Relaxed surfaces of Ca6Zn23 (Fm-3m)

Miller indices refer to the conventional cell with roughly a = 12.8 Å. A slab's termination, or an adsorbate's site, needn't be the most stable one. Unless it was free, the lattice is the bulk crystal's, which may come from another functional.

A (331) slab (24 Ca and 92 Zn atoms, net moment 1.2 μB), relaxed in r2SCAN+rVV10 with the first 44 atoms held:
116
Lattice="8.93 0 0 4.465 19.4624 0 0 0 27.5514" pbc="T T F"
Zn 4.465 7.199 11.519
Zn 2.232 5.634 11.856
Zn 6.697 5.634 11.856
Zn 8.93 15.365 11.856
Zn 4.465 0.209 12.222
Zn 8.93 4.069 12.193
Zn 7.586 13.217 12.362
Zn 10.274 13.217 12.362
Zn 8.93 6.763 12.503
Ca 4.465 12.794 12.462
Zn 8.93 1.039 12.907
Ca 2.597 2.645 12.935
Ca 6.333 2.645 12.935
Zn 6.666 10.734 12.947
Zn 11.194 10.734 12.947
Zn 4.465 9.219 13.305
Zn 8.93 9.219 13.305
Zn 6.697 18.95 13.305
Zn 11.162 18.95 13.305
Zn 2.264 7.704 13.662
Zn 6.666 7.704 13.662
Ca 6.333 15.794 13.674
Ca 11.527 15.794 13.674
Zn 8.93 17.399 13.702
Ca 4.465 5.644 14.147
Zn 8.93 11.675 14.106
Zn 1.344 5.221 14.247
Zn 7.586 5.221 14.247
Zn 8.93 14.369 14.416
Zn 4.465 18.229 14.387
Zn 8.93 3.073 14.753
Zn 6.697 12.804 14.753
Zn 11.162 12.804 14.753
Zn 8.93 7.379 15.119
Zn 4.465 11.239 15.09
Zn 1.344 0.925 15.259
Zn 7.586 0.925 15.259
Ca 4.465 0.502 15.359
Zn 4.465 13.933 15.4
Zn 4.465 8.209 15.804
Ca 7.062 9.815 15.832
Ca 10.798 9.815 15.832
Zn 6.729 17.905 15.845
Zn 11.131 17.905 15.845
Zn 6.762 4.307 7.745
Ca 6.337 1.349 7.757
Ca 2.487 1.484 7.832
Zn 8.808 2.836 8.23
Zn 4.463 17.063 8.423
Zn 4.419 3.894 8.494
Zn 8.906 0.193 8.796
Zn 6.676 17.975 8.993
Zn 11.176 17.96 9.021
Zn 4.426 8.181 9.132
Zn 5.802 6.05 9.298
Zn 8.927 16.54 9.302
Ca 8.96 5.585 9.417
Zn 3.128 6.027 9.375
Zn 4.461 12.358 9.476
Zn 8.922 19.094 9.515
Ca 6.429 14.866 9.671
Ca 11.432 14.864 9.668
Zn 2.212 3.606 9.931
Zn 8.931 13.189 10.086
Zn 6.783 3.469 10.184
Zn 4.466 2.058 10.355
Zn 6.683 11.793 10.436
Zn 11.165 11.791 10.427
Zn 9.032 2.072 10.637
Zn 6.753 0.572 10.729
Ca 7.015 8.649 10.712
Ca 10.829 8.654 10.724
Zn 2.22 0.527 10.755
Zn 4.46 10.189 10.799
Zn 4.491 4.525 11.166
Ca 4.469 17.876 11.269
Zn 8.926 10.991 11.431
Zn 7.576 17.491 11.382
Zn 10.284 17.5 11.384
Zn 8.986 16.45 16
Zn 2.23 6.689 16.189
Zn 6.694 6.688 16.19
Zn 4.452 16.387 16.259
Zn 6.773 14.962 16.418
Ca 2.556 3.494 16.494
Ca 6.376 3.498 16.506
Zn 8.934 5.184 16.545
Zn 11.097 14.844 16.689
Zn 4.454 18.81 17.12
Zn 3.165 12.387 17.192
Ca 8.958 12.771 17.213
Zn 8.928 2.012 17.268
Zn 4.46 5.937 17.277
Zn 5.776 12.348 17.276
Zn 2.22 0.492 17.618
Zn 6.684 0.478 17.62
Zn 4.436 10.153 17.634
Zn 8.903 18.334 18.043
Zn 4.409 14.526 18.086
Zn 4.454 1.705 18.206
Zn 3.112 8.023 18.241
Zn 5.788 8.026 18.245
Zn 8.818 15.542 18.345
Ca 8.915 7.566 18.506
Zn 2.241 5.522 18.695
Zn 6.655 5.52 18.713
Zn 8.908 4.078 18.84
Zn 6.739 14.068 18.843
Zn 4.446 4.082 18.894
Ca 11.429 16.947 18.87
Ca 6.338 17.044 18.916
Zn 2.22 2.791 19.35
Zn 6.657 2.773 19.361
Zn 5.754 0.298 19.986
Zn 3.138 0.356 19.999
Ca 8.903 0.861 20.08

A (110) slab (18 Ca and 69 Zn atoms, net moment 1.2 μB), relaxed in r2SCAN+rVV10 with the first 33 atoms held:
87
Lattice="8.93 0 0 0 12.6289 0 0 0 28.415" pbc="T T F"
Zn 4.465 2.207 11.975
Zn 4.465 10.422 11.975
Ca 1.868 6.314 12.499
Ca 7.062 6.314 12.499
Zn 0 1.557 12.833
Zn 0 11.072 12.833
Zn 2.232 3.157 12.864
Zn 6.697 3.157 12.864
Zn 4.465 4.758 12.895
Zn 4.465 7.871 12.895
Zn 2.232 9.472 12.864
Zn 6.697 9.472 12.864
Ca 2.597 0 13.228
Ca 6.333 0 13.228
Zn 0 4.107 13.752
Zn 0 8.521 13.752
Zn 0 0 15.096
Zn 1.344 2.207 15.096
Zn 7.586 2.207 15.096
Ca 4.465 2.641 15.096
Zn 2.264 4.758 15.096
Zn 6.666 4.758 15.096
Zn 0 6.314 15.096
Zn 4.465 6.314 15.096
Zn 2.264 7.871 15.096
Zn 6.666 7.871 15.096
Ca 4.465 9.987 15.096
Zn 1.344 10.422 15.096
Zn 7.586 10.422 15.096
Zn 0 4.107 16.44
Zn 0 8.521 16.44
Ca 2.597 0 16.964
Ca 6.333 0 16.964
Zn 0 3.926 7.679
Ca 2.49 0 7.983
Ca 6.44 0 7.983
Zn 4.465 8.164 8.329
Zn 4.465 4.515 8.4
Ca 2.04 6.3 8.414
Ca 6.889 6.3 8.414
Zn 2.209 3.119 8.453
Zn 6.721 3.119 8.453
Zn 2.168 9.546 8.502
Zn 6.762 9.546 8.502
Zn 0 1.475 8.629
Zn 0 11.076 8.572
Zn 4.465 2.121 9.208
Zn 4.465 10.529 9.247
Zn 4.465 0.016 10.617
Zn 2.182 1.551 10.63
Zn 6.748 1.551 10.63
Ca 0 3.765 10.632
Zn 4.465 6.301 10.598
Zn 3.112 8.475 10.629
Zn 5.818 8.475 10.629
Ca 0 8.899 10.607
Zn 3.118 4.124 10.652
Zn 5.812 4.124 10.652
Zn 2.184 11.095 10.655
Zn 6.746 11.095 10.655
Zn 0 12.615 10.773
Zn 4.465 7.854 17.241
Zn 0 1.598 17.298
Zn 4.465 4.749 17.301
Zn 2.229 9.435 17.339
Zn 6.701 9.435 17.339
Zn 0 11.012 17.323
Zn 2.219 3.163 17.37
Zn 6.711 3.163 17.37
Ca 1.885 6.29 17.758
Ca 7.045 6.29 17.758
Zn 4.465 2.163 18.031
Zn 4.465 10.426 18.273
Zn 0 0 19.319
Zn 2.25 11.17 19.527
Zn 6.68 11.17 19.527
Zn 4.465 12.584 19.525
Zn 3.097 4.045 19.648
Zn 5.833 4.045 19.648
Zn 4.465 6.307 19.564
Zn 3.147 8.566 19.632
Zn 5.783 8.566 19.632
Zn 2.259 1.341 19.727
Zn 6.671 1.341 19.727
Ca 0 3.407 19.787
Ca 0 9.14 19.767
Zn 4.465 2.197 20.72

A (511) slab (30 Ca and 115 Zn atoms, net moment 2.2 μB), relaxed in r2SCAN+rVV10 with the first 53 atoms held:
145
Lattice="8.93 0 0 -4.465 23.2007 0 0 0 27.1722" pbc="T T F"
Zn 2.201 8.169 11.438
Zn 6.729 8.169 11.438
Zn 0 19.728 11.472
Zn -1.344 22.083 11.462
Zn 1.344 22.083 11.462
Zn 4.465 6.699 11.698
Ca -2.597 14.687 11.664
Ca 2.597 14.687 11.664
Zn 0 10.288 12.037
Zn 0 1.885 12.312
Zn 2.232 5.585 12.371
Zn 6.697 5.585 12.371
Zn 4.465 9.285 12.43
Zn 0 17.186 12.371
Zn 4.465 17.186 12.371
Zn 4.465 0.883 12.704
Zn 0 4.472 13.043
Ca -2.597 19.685 13.078
Ca 2.597 19.685 13.078
Zn 2.264 3.002 13.303
Zn 6.666 3.002 13.303
Zn -1.344 12.289 13.279
Zn 1.344 12.289 13.279
Zn 0 14.644 13.27
Ca 0 7.593 13.475
Zn 2.232 9.882 13.586
Zn 6.697 9.882 13.586
Zn 0 21.482 13.586
Ca 4.465 12.17 13.697
Zn 4.465 5.12 13.903
Zn 3.121 7.475 13.893
Zn 5.809 7.475 13.893
Zn -2.201 16.762 13.869
Zn 2.201 16.762 13.869
Ca 1.868 0.079 14.094
Ca 7.062 0.079 14.094
Zn 4.465 15.292 14.129
Zn 0 18.88 14.468
Zn 0 10.478 14.742
Zn 0 2.578 14.801
Zn 4.465 2.578 14.801
Zn -2.232 14.178 14.801
Zn 2.232 14.178 14.801
Zn 4.465 17.878 14.86
Zn 4.465 9.476 15.135
Ca 1.868 5.077 15.508
Ca 7.062 5.077 15.508
Zn 0 13.065 15.474
Zn 4.465 0.036 15.7
Zn 2.264 11.594 15.734
Zn 6.666 11.594 15.734
Zn -1.344 20.882 15.71
Zn 1.344 20.882 15.71
Zn -0.011 15.151 7.739
Zn 0.008 23.144 7.72
Zn 6.504 11.387 7.789
Zn -0.022 7.162 8.049
Ca 2.442 2.306 8.088
Ca 6.517 2.287 8.086
Zn 4.299 10.251 8.161
Ca 4.409 13.715 8.197
Zn 7.031 8.978 8.438
Zn 1.926 9.09 8.408
Zn -3.185 18.206 8.438
Zn 3.181 18.186 8.434
Ca 0.003 18.223 8.54
Zn 4.462 20.573 8.565
Zn 0.009 4.442 8.681
Zn -2.167 15.911 8.799
Zn 2.137 15.892 8.806
Zn -2.308 22.496 8.835
Zn 2.317 22.469 8.815
Zn -0.016 11.082 8.927
Zn -1.429 13.407 8.892
Zn 1.321 13.405 8.99
Ca 6.364 6.126 9.129
Ca 2.56 6.166 9.119
Zn 0.002 21.229 9.329
Zn 0.014 1.712 9.681
Zn 4.458 16.364 9.815
Zn 4.467 8.533 9.939
Zn -2.222 20.114 9.905
Zn 2.227 20.1 9.907
Zn 4.471 0.741 10.076
Zn 0.028 8.599 10.203
Zn -0.019 15.592 10.409
Ca 2.564 11.07 10.584
Ca 6.31 11.067 10.625
Zn 4.472 19.025 10.723
Zn 1.384 3.726 10.781
Zn 7.555 3.722 10.781
Zn 0.008 6.035 10.87
Zn -2.101 17.611 10.861
Zn 2.113 17.606 10.865
Ca 4.465 22.215 11.014
Zn 2.221 1.286 11.145
Zn 6.72 1.281 11.14
Zn -0.025 12.926 11.134
Ca 4.465 3.596 11.166
Zn 4.44 6.837 16.039
Zn -2.176 18.479 16.014
Zn 2.181 18.481 16.011
Ca 0 16.207 16.058
Ca 4.467 20.753 16.102
Zn 2.362 2.156 16.312
Zn 6.58 2.158 16.306
Zn 4.472 13.71 16.282
Zn -3.056 16.016 16.389
Zn 3.063 16.017 16.387
Zn 0.007 0.705 16.454
Ca 1.844 8.694 16.547
Ca 7.028 8.69 16.591
Zn 4.445 4.17 16.762
Zn 4.493 11.152 16.97
Zn 0.005 11.224 17.234
Zn -2.169 22.884 17.241
Zn 2.177 22.889 17.246
Zn -0.008 3.377 17.349
Zn 4.471 17.889 17.405
Zn 0.006 19.121 17.43
Zn 0.003 21.695 17.903
Ca -1.908 13.578 18.062
Ca 1.902 13.618 18.05
Zn 5.778 6.339 18.18
Zn 4.445 8.673 18.245
Zn 3.034 6.337 18.276
Zn -2.186 20.51 18.288
Zn 2.194 20.51 18.281
Zn 2.287 3.84 18.377
Zn 6.605 3.856 18.368
Zn 4.474 15.246 18.466
Ca 4.467 1.532 18.621
Zn 4.465 22.397 18.635
Zn 1.277 1.528 18.743
Zn 7.649 1.546 18.745
Zn 2.561 10.767 18.726
Zn 6.387 10.654 18.775
Ca -0.058 6.038 18.975
Zn -0.163 9.503 19.011
Zn 4.469 19.804 18.978
Zn 4.445 12.562 19.145
Ca -2.108 17.503 19.067
Ca 2.12 17.507 19.067
Zn 4.45 4.588 19.44
Zn 2.041 8.361 19.383

A (531) slab (30 Ca and 115 Zn atoms, net moment 1.3 μB), relaxed in r2SCAN+rVV10 with the first 54 atoms held:
145
Lattice="15.4672 0 0 -2.5779 15.2508 0 0 0 26.4394" pbc="T T F"
Zn 14.441 5.055 11.137
Zn 7.734 15.166 11.24
Zn 14.196 2.363 11.348
Zn 5.156 10.04 11.318
Zn 6.463 2.418 11.378
Ca 4.735 4.935 11.357
Zn 0.776 11.376 11.676
Ca 11.39 11.956 11.706
Zn 12.113 6.236 11.779
Zn 10.347 14.821 11.874
Ca 3.656 12.596 12.055
Zn 3.867 1.961 12.152
Zn 11.6 1.961 12.152
Zn 2.578 9.586 12.152
Ca 1.499 6.576 12.25
Zn 10.276 4.351 12.43
Zn 8.509 12.937 12.525
Ca 9.233 7.217 12.599
Zn 4.38 7.797 12.629
Zn 1.271 1.504 12.927
Ca 0.421 14.237 12.948
Zn 9.005 1.558 12.957
Zn 0 9.132 12.986
Zn 12.889 4.006 13.064
Zn 0 3.922 13.22
Zn 7.734 3.922 13.22
Zn -1.289 11.547 13.22
Zn 6.445 11.547 13.22
Zn 6.182 14.117 13.168
Zn 6.707 8.977 13.272
Zn 2.578 3.837 13.375
Zn 6.463 6.285 13.483
Zn 14.196 6.339 13.513
Ca 12.468 8.857 13.492
Zn 12.889 13.962 13.453
Zn 11.087 0.047 13.81
Ca 6.234 0.627 13.841
Zn 4.38 10.157 13.914
Zn 5.192 3.492 14.009
Ca 13.968 1.267 14.189
Zn 3.867 5.882 14.287
Zn 11.6 5.882 14.287
Zn 10.311 13.508 14.287
Ca 9.233 10.498 14.385
Zn 2.542 8.273 14.565
Zn 3.354 1.608 14.66
Ca 1.499 11.138 14.734
Zn 12.113 11.718 14.764
Ca 10.733 2.908 15.082
Zn 9.005 5.426 15.062
Zn 1.271 5.48 15.091
Zn 7.734 13.054 15.121
Zn 5.156 7.928 15.199
Zn 1.026 2.788 15.303
Zn 9.301 13.46 7.648
Ca -1.112 14.004 7.913
Zn 7.727 11.433 8.159
Ca 6.4 14.31 8.176
Ca 0.152 6.443 8.534
Zn 1.82 15.243 8.468
Zn 6.651 8.965 8.696
Zn -1.247 9.095 8.773
Zn 10.345 11.44 8.816
Zn 6.667 1.107 8.913
Zn 6.219 6.311 8.89
Zn -0.082 1.163 9.024
Zn 14.264 3.589 9.01
Zn 12.85 11.374 9
Ca 12.464 0.981 9.063
Zn 6.318 3.754 9.074
Zn -0.019 11.258 9.077
Zn 3.65 13.552 9.144
Zn 12.791 5.838 9.189
Zn 5.231 11.36 9.157
Zn 11.651 13.817 9.211
Ca 3.738 8.223 9.369
Ca 11.392 8.568 9.479
Zn 4.369 2.261 9.606
Zn 8.513 7.426 9.571
Zn 2.578 11.093 9.614
Ca 9.178 2.671 10.003
Zn 1.165 13.322 9.981
Zn 10.272 5.702 10.067
Zn 9.056 13.331 10.128
Zn 2.451 0.451 10.193
Zn 0.905 9.02 10.222
Ca 1.538 3.302 10.342
Zn 12.049 3.781 10.442
Zn 7.743 5.199 10.833
Ca 8.183 10.312 10.843
Zn -1.342 12.922 10.793
Zn 6.462 12.865 10.848
Zn 7.733 0.027 11.028
Zn 5.158 0.034 11.058
Zn -1.286 7.64 11.084
Zn -1.579 10.174 11.106
Zn 6.429 7.615 11.153
Zn 12.888 15.203 11.269
Zn 0.086 7.857 15.246
Zn 9.013 0.218 15.304
Zn 1.325 0.228 15.398
Zn 7.744 7.81 15.418
Zn -0.996 12.906 15.372
Zn 10.366 7.725 15.475
Zn 7.705 2.607 15.631
Zn 6.429 10.191 15.612
Ca 4.716 12.754 15.561
Zn -1.225 10.107 15.663
Zn 3.416 4.052 15.986
Ca 13.94 4.517 16.032
Zn 13.068 7.47 16.011
Zn 12.107 14.112 15.958
Zn 3.831 9.793 16.323
Zn 5.174 2.157 16.374
Ca 6.279 5.159 16.421
Zn 11.684 9.689 16.449
Zn 6.896 0.423 16.916
Zn 11.094 5.505 16.914
Ca 1.414 14.549 16.902
Ca 9.235 14.812 17.076
Zn 2.638 2.015 17.249
Ca 2.944 6.851 17.339
Zn 1.238 9.315 17.283
Zn 9.193 9.337 17.256
Zn 7.691 11.676 17.281
Zn 12.933 11.707 17.288
Zn 9.095 4.046 17.358
Zn 1.191 4.236 17.425
Zn 0.043 11.704 17.446
Zn 10.272 11.734 17.388
Zn 9.307 1.503 17.547
Zn 8.8 6.68 17.529
Zn -0.015 6.607 17.574
Zn 6.387 14.135 17.646
Zn 2.53 11.677 17.691
Zn -1.353 13.939 17.766
Ca -0.192 1.344 17.975
Zn 11.044 7.815 18.208
Zn 5.277 11.423 18.22
Zn 13.012 6.346 18.33
Ca 6.476 8.653 18.295
Zn 3.98 13.615 18.293
Zn 11.686 13.585 18.404
Ca -1.475 9.137 18.639
Zn 3.565 9.559 18.793

A (311) slab (18 Ca and 69 Zn atoms, net moment 0.6 μB), relaxed in r2SCAN+rVV10 with the first 29 atoms held:
87
Lattice="8.93 0 0 -4.465 14.8087 0 0 0 25.8212" pbc="T T F"
Zn 4.465 9.386 11.334
Ca 0 11.896 11.318
Zn -3.121 11.711 11.711
Zn 3.121 11.711 11.711
Zn 0 6.731 11.803
Zn 4.465 6.731 11.803
Zn -2.232 14.136 11.803
Zn 2.232 14.136 11.803
Zn 3.121 1.751 11.896
Zn 5.809 1.751 11.896
Ca 0 1.566 12.289
Zn 4.465 4.076 12.273
Ca -1.868 9.08 12.911
Ca 1.868 9.08 12.911
Zn 0 14.534 13.042
Zn 0 4.575 13.226
Zn 2.264 6.067 13.211
Zn 6.666 6.067 13.211
Zn 4.465 13.481 13.264
Zn 2.232 3.366 13.707
Zn 6.697 3.366 13.707
Zn 4.465 10.77 13.707
Zn 4.465 8.059 14.15
Zn 2.201 0.664 14.203
Zn 6.729 0.664 14.203
Zn 4.465 2.157 14.188
Zn 0 7.006 14.372
Ca -1.868 12.459 14.503
Ca 1.868 12.459 14.503
Ca 0 4.142 7.229
Zn 4.464 1.445 7.566
Zn 3.081 3.644 7.886
Zn 5.849 3.643 7.888
Zn 2.312 6.034 8.135
Zn 6.618 6.035 8.137
Zn -1.297 8.358 8.087
Zn 1.297 8.359 8.088
Zn 4.464 13.249 8.141
Ca 4.466 8.359 8.173
Zn -0.001 13.607 8.363
Zn 0 10.719 8.526
Ca 1.941 0.749 8.917
Ca 6.989 0.75 8.917
Zn -2.166 12.367 8.888
Zn 2.164 12.366 8.886
Zn 0 6.391 9.226
Zn 4.465 5.456 9.471
Zn 4.465 11.188 9.472
Zn 4.465 2.735 9.941
Zn -2.262 9.983 9.87
Zn 2.262 9.983 9.87
Zn 2.376 7.387 10.409
Zn 6.556 7.387 10.411
Zn 4.465 0.079 10.49
Zn 0 8.85 10.452
Ca 1.866 4.335 10.648
Ca 7.064 4.335 10.648
Zn 4.465 13.728 10.627
Zn -0.001 2.697 15.128
Zn 0 0.042 15.342
Ca 4.465 5.112 15.252
Zn -1.408 4.953 15.544
Zn 1.408 4.953 15.544
Zn 2.272 7.394 15.6
Zn 6.659 7.396 15.601
Zn 3.148 9.855 15.629
Zn 5.78 9.855 15.629
Zn 0 14.803 15.561
Ca -0.001 9.681 16.199
Zn 4.463 12.507 16.666
Ca 2.399 2.182 16.919
Ca 6.528 2.181 16.92
Zn 0 6.862 17.032
Zn 4.464 7.701 17.015
Zn -0.001 12.591 17.109
Zn -2.27 13.971 17.256
Zn 2.265 13.97 17.259
Zn -0.001 4.144 17.481
Zn -2.229 11.422 17.496
Zn 2.226 11.421 17.495
Zn -0.004 0.284 17.884
Zn -2.319 8.849 17.887
Zn 2.316 8.848 17.886
Zn 4.463 10.244 17.999
Zn 4.461 0.173 18.088
Ca 2.408 5.851 18.417
Ca 6.522 5.852 18.418

A (211) slab (24 Ca and 92 Zn atoms, net moment 1 μB), relaxed in r2SCAN+rVV10 with the first 47 atoms held:
116
Lattice="8.93 0 0 0 21.8739 0 0 0 24.9462" pbc="T T F"
Zn 1.344 12.211 10.9
Zn 7.586 12.211 10.9
Zn 4.465 4.92 11.15
Ca 1.868 19.753 11.202
Ca 7.062 19.753 11.202
Zn 2.264 0.899 11.431
Zn 6.666 0.899 11.431
Zn 2.232 3.646 11.413
Zn 6.697 3.646 11.413
Zn 2.201 6.393 11.395
Zn 6.729 6.393 11.395
Zn 2.232 14.583 11.413
Zn 6.697 14.583 11.413
Ca 2.597 9.412 11.623
Ca 6.333 9.412 11.623
Zn 0 2.371 11.675
Zn 3.121 16.954 11.926
Zn 5.809 16.954 11.926
Ca 0 16.703 12.28
Zn 0 0 12.702
Zn 4.465 0 12.702
Zn 4.465 2.696 12.702
Zn 4.465 7.114 12.702
Zn 0 8.19 12.666
Zn 0 10.937 12.702
Zn 0 13.684 12.737
Zn 4.465 14.76 12.702
Zn 4.465 19.178 12.702
Ca 0 5.171 13.123
Zn 3.121 4.92 13.477
Zn 5.809 4.92 13.477
Zn 0 19.502 13.728
Ca 2.597 12.462 13.78
Ca 6.333 12.462 13.78
Zn 2.232 7.291 13.991
Zn 6.697 7.291 13.991
Zn 2.201 15.481 14.008
Zn 6.729 15.481 14.008
Zn 2.232 18.228 13.991
Zn 6.697 18.228 13.991
Zn 2.264 20.975 13.973
Zn 6.666 20.975 13.973
Ca 1.868 2.121 14.201
Ca 7.062 2.121 14.201
Zn 4.465 16.954 14.253
Zn 1.344 9.663 14.504
Zn 7.586 9.663 14.504
Zn 4.465 17.317 7.632
Zn 0 1.172 7.688
Zn 0 3.838 7.702
Zn 4.465 7.477 7.689
Zn 0 14.262 7.674
Ca 0 19.936 7.686
Zn 4.465 21.401 7.695
Zn 4.465 11.945 7.79
Zn 0 6.578 7.852
Zn 4.465 14.662 7.965
Zn 2.26 13.343 8.333
Zn 6.67 13.343 8.333
Zn 3.034 19.372 8.26
Zn 5.896 19.372 8.26
Ca 2.551 5.229 8.52
Ca 6.379 5.229 8.52
Zn 0 11.958 8.545
Zn 2.03 8.195 8.719
Zn 6.9 8.195 8.719
Zn 2.255 10.79 8.827
Zn 6.675 10.79 8.827
Ca 1.93 16.459 8.844
Ca 7 16.459 8.844
Zn 2.224 21.818 8.787
Zn 6.706 21.818 8.787
Zn 4.465 9.651 9.058
Zn 1.422 2.405 9.354
Zn 7.508 2.405 9.354
Ca 4.465 2.085 9.631
Zn 0 9.785 9.828
Zn 0 0.151 10.109
Zn 0 4.62 10.204
Zn 4.465 7.305 10.215
Zn 0 14.406 10.186
Zn 4.465 18.282 10.161
Zn 0 7.253 10.326
Zn 4.465 15.59 10.258
Zn 4.465 20.966 10.32
Ca 4.465 12.553 10.529
Zn 4.465 0.809 15.149
Ca 4.465 9.405 15.067
Zn 0 14.746 15.243
Zn 4.465 3.661 15.315
Zn 4.465 6.426 15.264
Zn 0 17.403 15.252
Zn 0 21.648 15.32
Zn 0 7.382 15.414
Zn 4.465 14.659 15.461
Ca 4.465 19.737 15.805
Zn 0 12.341 16.231
Zn 1.328 19.499 16.159
Zn 7.602 19.499 16.159
Zn 4.465 12.264 16.366
Zn 2.23 13.632 16.389
Zn 6.7 13.632 16.389
Zn 2.28 21.845 16.437
Zn 6.65 21.845 16.437
Ca 2.017 5.225 16.527
Ca 6.913 5.225 16.527
Zn 2.085 8.352 16.576
Zn 6.845 8.352 16.576
Zn 2.24 11.025 16.559
Zn 6.69 11.025 16.559
Zn 0 9.834 16.808
Ca 2.364 16.65 16.816
Ca 6.566 16.65 16.816
Zn 3.138 2.243 16.999
Zn 5.792 2.243 16.999
Ca 0 1.761 17.611

A (511) slab (30 Ca and 115 Zn atoms, net moment 1.8 μB), relaxed in r2SCAN+rVV10 with the first 54 atoms held:
145
Lattice="8.93 0 0 -4.465 23.2007 0 0 0 27.2311" pbc="T T F"
Zn 2.201 8.169 11.438
Zn 6.729 8.169 11.438
Zn 0 19.728 11.472
Zn -1.344 22.083 11.462
Zn 1.344 22.083 11.462
Zn 4.465 6.699 11.698
Ca -2.597 14.687 11.664
Ca 2.597 14.687 11.664
Zn 0 10.288 12.037
Zn 0 1.885 12.312
Zn 2.232 5.585 12.371
Zn 6.697 5.585 12.371
Zn 4.465 9.285 12.43
Zn 0 17.186 12.371
Zn 4.465 17.186 12.371
Zn 4.465 0.883 12.704
Zn 0 4.472 13.043
Ca -2.597 19.685 13.078
Ca 2.597 19.685 13.078
Zn 2.264 3.002 13.303
Zn 6.666 3.002 13.303
Zn -1.344 12.289 13.279
Zn 1.344 12.289 13.279
Zn 0 14.644 13.27
Ca 0 7.593 13.475
Zn 2.232 9.882 13.586
Zn 6.697 9.882 13.586
Zn 0 21.482 13.586
Ca 4.465 12.17 13.697
Zn 4.465 5.12 13.903
Zn 3.121 7.475 13.893
Zn 5.809 7.475 13.893
Zn -2.201 16.762 13.869
Zn 2.201 16.762 13.869
Ca 1.868 0.079 14.094
Ca 7.062 0.079 14.094
Zn 4.465 15.292 14.129
Zn 0 18.88 14.468
Zn 0 10.478 14.742
Zn 0 2.578 14.801
Zn 4.465 2.578 14.801
Zn -2.232 14.178 14.801
Zn 2.232 14.178 14.801
Zn 4.465 17.878 14.86
Zn 4.465 9.476 15.135
Ca 1.868 5.077 15.508
Ca 7.062 5.077 15.508
Zn 0 13.065 15.474
Zn 4.465 0.036 15.7
Zn 2.264 11.594 15.734
Zn 6.666 11.594 15.734
Zn -1.344 20.882 15.71
Zn 1.344 20.882 15.71
Ca 0 16.186 15.905
Zn -0.001 23.144 7.72
Zn 2.261 11.499 7.785
Zn 6.672 11.499 7.783
Zn -0.002 7.236 8.05
Ca 2.428 2.293 8.086
Ca 6.505 2.289 8.087
Zn 4.466 10.362 8.141
Ca 4.466 13.785 8.115
Zn 1.975 9.023 8.437
Zn 6.951 9.022 8.438
Zn -3.17 18.184 8.421
Zn 3.17 18.184 8.421
Ca 0 18.183 8.559
Zn 4.463 20.551 8.554
Zn 0 4.436 8.704
Zn -2.31 22.476 8.806
Zn 2.311 22.469 8.801
Zn -1.372 13.529 8.94
Zn 1.372 13.529 8.941
Zn -2.167 15.917 8.871
Zn 2.168 15.916 8.872
Zn 0 11.115 8.971
Ca 2.556 6.144 9.123
Ca 6.373 6.142 9.123
Zn 0 21.223 9.331
Zn 0.002 1.717 9.68
Zn 4.465 16.39 9.842
Zn 4.466 8.562 9.893
Zn -2.225 20.109 9.9
Zn 2.224 20.107 9.901
Zn 4.465 0.736 10.076
Zn -0.001 8.63 10.196
Zn 0 15.48 10.212
Ca 2.597 11.077 10.636
Ca 6.334 11.078 10.635
Zn 4.465 19.011 10.696
Zn 1.382 3.721 10.789
Zn 7.549 3.719 10.79
Zn 0 6.044 10.869
Zn -2.106 17.633 10.888
Zn 2.106 17.632 10.889
Ca 4.464 22.215 10.996
Zn 2.217 1.283 11.143
Zn 6.714 1.282 11.142
Zn -0.001 12.901 11.122
Ca 4.465 3.596 11.164
Zn 4.464 6.823 16.022
Zn -2.173 18.476 16.008
Zn 2.173 18.476 16.007
Ca 4.465 20.752 16.098
Zn 2.363 2.165 16.307
Zn 6.569 2.165 16.306
Zn 4.468 13.672 16.297
Zn 0 0.702 16.449
Zn -3.057 16.01 16.378
Zn 3.058 16.009 16.379
Ca 1.895 8.698 16.608
Ca 7.035 8.697 16.607
Zn 4.465 4.175 16.74
Zn 4.465 11.06 17.09
Zn 0 11.187 17.128
Zn -2.171 22.885 17.246
Zn 2.17 22.884 17.248
Zn 0 3.374 17.341
Zn 4.465 17.885 17.4
Zn 0.001 19.119 17.422
Zn 0 21.694 17.913
Ca -1.887 13.601 18.067
Ca 1.892 13.598 18.067
Zn 3.101 6.349 18.206
Zn 5.826 6.35 18.206
Zn 4.463 8.648 18.299
Zn -2.191 20.499 18.274
Zn 2.191 20.499 18.275
Zn 2.302 3.871 18.379
Zn 6.626 3.87 18.378
Zn 4.466 15.256 18.453
Ca 4.464 1.548 18.601
Zn 4.465 22.39 18.628
Zn 1.283 1.542 18.731
Zn 7.647 1.543 18.73
Ca -0.001 6.038 18.939
Zn 0.001 9.232 18.936
Zn 2.427 10.695 18.879
Zn 6.51 10.701 18.875
Zn 4.465 19.801 18.971
Ca -2.107 17.501 19.052
Ca 2.107 17.5 19.052
Zn 4.469 12.571 19.162
Zn 4.465 4.603 19.446
Zn 0.005 11.651 19.615
